Relaxed structures from a DFT study of the reaction O-H* + SiMe3(NMe2) → O-SiMe3* + HNMe2 (first ligand exchange) on hydroxylated hexagonal La2O3(0001), with 10.0 OH per nm²

They can include metastable forms and reference structures, such as a clean host or a free molecule. Learned potentials proposed many of the starting structures, and made any amorphous part.

A slab (C3H20La36O60Si), relaxed in r2SCAN+rVV10 with the first 45 atoms held:
120
Lattice="11.7859 0 0 -5.893 10.2069 0 0 0 30" pbc="T T F"
O 1.963 1.134 6
O 5.892 1.134 6
O 9.82 1.134 6
O -0.001 4.536 6
O 3.927 4.536 6
O 7.856 4.536 6
O -1.966 7.938 6
O 1.963 7.938 6
O 5.892 7.938 6
La -0.001 2.267 6.603
La 3.928 2.267 6.603
La 7.856 2.267 6.603
La -1.965 5.67 6.603
La 1.963 5.67 6.603
La 5.892 5.67 6.603
La -3.93 9.072 6.603
La -0.001 9.072 6.603
La 3.928 9.072 6.603
O 3.926 0 8.106
O 7.855 0 8.106
O 11.784 0 8.106
O 1.962 3.402 8.106
O 5.891 3.402 8.106
O 9.82 3.402 8.106
O -0.002 6.805 8.106
O 3.926 6.805 8.106
O 7.855 6.805 8.106
La 1.96 1.131 9.585
La 5.888 1.131 9.585
La 9.817 1.131 9.585
La -0.005 4.533 9.585
La 3.924 4.533 9.585
La 7.853 4.533 9.585
La -1.969 7.936 9.585
La 1.96 7.936 9.585
La 5.888 7.936 9.585
O -0.004 2.265 10.241
O 3.924 2.265 10.241
O 7.853 2.265 10.241
O -1.968 5.668 10.241
O 1.96 5.668 10.241
O 5.889 5.668 10.241
O -3.933 9.07 10.241
O -0.004 9.07 10.241
O 3.924 9.07 10.241
O 5.879 1.052 12.014
O 1.891 1.155 12.036
O 9.894 1.181 12.044
O 5.882 7.933 11.962
O 3.968 4.57 12.108
O 7.778 4.57 12.078
O -1.909 7.879 12.113
O 1.945 7.912 12.128
O -0.003 4.558 12.271
La 3.901 2.215 12.679
La 7.856 2.221 12.688
La -2.071 5.637 12.747
La 2.041 5.649 12.748
La 5.888 5.78 12.736
La -3.955 9.065 12.742
La -0.001 9.076 12.662
La 3.989 9.116 12.746
La 0.004 2.245 12.801
O 5.847 2.792 14.202
O 6.075 9.856 14.246
O 2.446 3.171 14.321
O -4.052 7.102 14.286
O 4.041 7.314 14.33
O 3.636 0.133 14.396
O 8.147 0.265 14.398
O 9.183 3.267 14.353
H 5.863 3.662 14.68
O 0.052 8.681 14.998
O 1.743 5.809 15.131
O -1.659 5.869 15.11
O 5.82 5.195 15.246
O -0.118 2.323 15.364
La 1.907 1.243 15.68
La 5.902 7.815 15.74
La 5.885 0.792 15.756
La 8.053 4.743 15.801
La 9.591 1.429 15.896
La 3.661 4.567 15.874
La 2.113 8.004 15.902
La -1.967 8.012 15.95
La -0.005 4.61 16.099
O 4.1 2.238 16.684
O 7.365 2.543 16.74
O 4.356 9.446 16.774
O -4.067 9.365 16.887
O 3.88 6.601 17.246
O 7.939 6.655 17.331
O 0.06 6.878 17.251
O -1.907 3.653 17.384
O 1.692 9.953 17.376
O 1.835 3.621 17.461
H 4.064 2.24 17.646
H 3.907 9.367 17.624
O -1.122 9.7 17.557
H 7.471 2.279 17.661
H -4.071 8.851 17.701
H 0.973 9.811 18.008
H -1.88 10.11 17.985
H 0.003 7.218 18.148
H 3.873 6.681 18.203
H 9.635 3.668 18.313
H 7.977 6.513 18.281
H 1.169 0.867 18.808
H -0.294 1.849 18.887
Si 1.699 3.31 19.047
C 0.712 1.732 19.302
H -0.153 4.913 19.49
H 3.857 2.125 19.632
H 4.083 3.88 19.568
H 1.407 5.643 19.846
C 3.386 3.088 19.86
C 0.83 4.717 19.929
H 0.608 1.479 20.361
H 3.293 3.13 20.949
H 0.686 4.504 20.992
